Relaxed structures: I41md TaP(001) on I-42d CaGeN2(110)

5 cells of TaP(001) on 2 of CaGeN2(110), with [120] along [001]; the film is strained by +3.6% and −4.7% in the plane and +1.0% along its normal. The learned potential PET-MAD placed the film on the substrate, for up to three pairs of terminations. DFT then relaxed up to 6 Å on each side of the interface, with the rest of the substrate held and the rest of the film rigid, and the same atoms of each slab alone.

The interface (20 Ca, 20 Ge, 40 N, 25 P and 25 Ta atoms), relaxed in r2SCAN+rVV10:
130
Lattice="4.7829 5.2024 0 -5.6585 5.2024 0 0 0 46.08" pbc="T T F"
N -1.211 5.138 6.906
N 4.01 5.138 6.906
Ca -0.342 2.442 7.032
Ca -0.779 7.644 7.032
Ge -2.823 5.354 7.541
Ge 2.398 5.353 7.541
N -3.797 6.898 7.636
N 1.424 6.898 7.636
N -3.385 4.334 8.937
N 1.835 4.334 8.937
Ca -5.529 5.261 9.133
Ca -0.309 5.261 9.133
Ge 2.38 2.594 9.194
Ge 1.943 7.796 9.194
N -1.043 2.167 9.431
N -1.481 7.369 9.431
N 1.563 2.141 10.795
N 1.125 7.343 10.795
Ge -0.22 2.609 11.065
Ca -2.995 5.225 11.118
Ca 2.226 5.225 11.118
Ge -0.658 7.811 11.065
N -0.801 4.347 11.377
N -1.239 9.55 11.377
N -0.593 1.745 12.688
N -1.031 6.947 12.688
Ge 0 0 12.992
Ca -2.829 2.601 12.992
Ca 2.391 2.601 12.992
Ge -0.438 5.202 12.992
N -3.87 4.758 13.296
N 1.351 4.758 13.296
N -1.26 4.758 14.61
N 3.961 4.758 14.61
Ca -0.219 2.601 14.914
Ge -3.048 5.202 14.914
Ge 2.173 5.202 14.914
Ca -0.657 7.803 14.914
N -3.641 6.947 15.218
N 1.58 6.947 15.218
N -3.422 4.346 16.531
N 1.799 4.346 16.531
Ca 0 0 16.835
Ge -2.829 2.601 16.835
Ge 2.391 2.601 16.835
Ca -0.438 5.202 16.835
N -1.041 2.157 17.14
N -1.479 7.359 17.14
N 1.57 2.157 18.453
N 1.132 7.359 18.453
Ge -0.219 2.601 18.757
Ca -3.048 5.202 18.757
Ca 2.173 5.202 18.757
Ge -0.657 7.803 18.757
N -0.812 4.346 19.061
N -1.249 9.549 19.061
N -1.161 6.924 20.328
N -0.456 1.774 20.43
Ca -2.731 2.548 20.641
Ca 2.276 2.629 20.739
Ge -0.46 5.228 20.653
Ge -0.878 10.381 20.696
N 1.357 4.971 20.864
N -3.924 4.553 21.093
N 3.9 4.697 22.263
N -1.234 4.767 22.3
Ge 2.123 5.189 22.53
Ca -0.625 7.814 22.494
Ge -3.011 5.089 22.642
Ca -0.299 2.562 22.766
N -3.657 6.767 22.944
N 1.794 7.012 22.876
N 1.363 4.132 23.792
Ca -5.497 5.111 24.416
Ge 2.212 2.642 24.484
N -3.122 4.24 24.498
Ca -0.504 5.242 24.514
Ge 2.053 7.537 24.628
N -1.483 8.015 24.756
N -0.838 1.888 25.15
Ta -3.261 4.309 26.646
Ta 0.689 2.248 26.706
Ta -1.75 8.264 26.667
Ta 2.612 6.415 26.826
Ta -0.35 5.343 27.317
P -5.585 5.234 27.615
P 1.836 4.227 27.699
P 0.46 7.574 27.748
P -1.353 3.222 27.839
P -2.69 6.353 27.783
Ta -2.841 2.714 29.731
Ta 0.24 3.754 29.697
Ta 3.297 4.77 29.652
Ta -4.169 5.84 29.662
Ta -1.094 6.876 29.686
P -0.654 1.66 30.649
P 2.398 2.71 30.653
P -1.967 4.796 30.673
P 1.104 5.82 30.673
P -0.227 8.956 30.66
Ta 0.004 0.107 32.535
Ta -1.302 3.229 32.535
Ta 1.743 4.269 32.535
Ta -2.609 6.35 32.535
Ta 0.436 7.391 32.535
P 0.873 2.189 33.51
P -3.478 4.271 33.51
P -0.433 5.311 33.51
P 2.611 6.351 33.51
P -1.74 8.432 33.51
Ta -0.652 1.672 35.407
Ta 2.393 2.713 35.407
Ta -1.959 4.794 35.407
Ta 1.086 5.834 35.407
Ta -0.221 8.956 35.407
P -2.826 2.713 36.38
P 0.219 3.753 36.38
P 3.264 4.794 36.38
P -4.133 5.834 36.38
P -1.088 6.875 36.38
Ta 0.864 2.192 38.289
Ta -3.487 4.273 38.289
Ta -0.443 5.313 38.289
Ta 2.602 6.354 38.289
Ta -1.75 8.435 38.289
P -0.001 0.109 39.257
P -1.308 3.231 39.257
P 1.737 4.271 39.257
P -2.615 6.352 39.257
P 0.43 7.392 39.257

The strained slab of I41md TaP(001) alone (25 P and 25 Ta atoms), relaxed in r2SCAN+rVV10:
50
Lattice="4.7829 5.2024 0 -5.6585 5.2024 0 0 0 25.6" pbc="T T F"
Ta 0.867 2.141 6.577
Ta -3.486 4.222 6.577
Ta -0.44 5.263 6.577
Ta 2.605 6.303 6.577
Ta -1.747 8.384 6.577
P -0.002 0.06 7.422
P -1.309 3.182 7.421
P 1.736 4.222 7.421
P -2.616 6.303 7.421
P 0.429 7.343 7.421
Ta -2.831 2.661 9.348
Ta 0.214 3.702 9.348
Ta 3.258 4.742 9.348
Ta -4.138 5.783 9.348
Ta -1.093 6.823 9.348
P -0.655 1.621 10.32
P 2.389 2.661 10.32
P -1.962 4.742 10.32
P 1.083 5.783 10.32
P -0.224 8.904 10.32
Ta -0.002 0.06 12.183
Ta -1.308 3.181 12.183
Ta 1.736 4.222 12.183
Ta -2.615 6.303 12.183
Ta 0.429 7.343 12.183
P 0.867 2.142 13.158
P -3.485 4.223 13.158
P -0.44 5.263 13.158
P 2.605 6.304 13.158
P -1.747 8.385 13.158
Ta -0.658 1.625 15.055
Ta 2.387 2.665 15.055
Ta -1.965 4.746 15.055
Ta 1.08 5.787 15.055
Ta -0.227 8.908 15.055
P -2.832 2.665 16.027
P 0.213 3.706 16.027
P 3.258 4.746 16.027
P -4.139 5.787 16.027
P -1.094 6.827 16.027
Ta 0.858 2.144 17.936
Ta -3.494 4.225 17.936
Ta -0.449 5.266 17.936
Ta 2.596 6.306 17.936
Ta -1.756 8.387 17.936
P -0.008 0.062 18.905
P -1.315 3.183 18.905
P 1.73 4.223 18.905
P -2.621 6.304 18.905
P 0.424 7.345 18.905
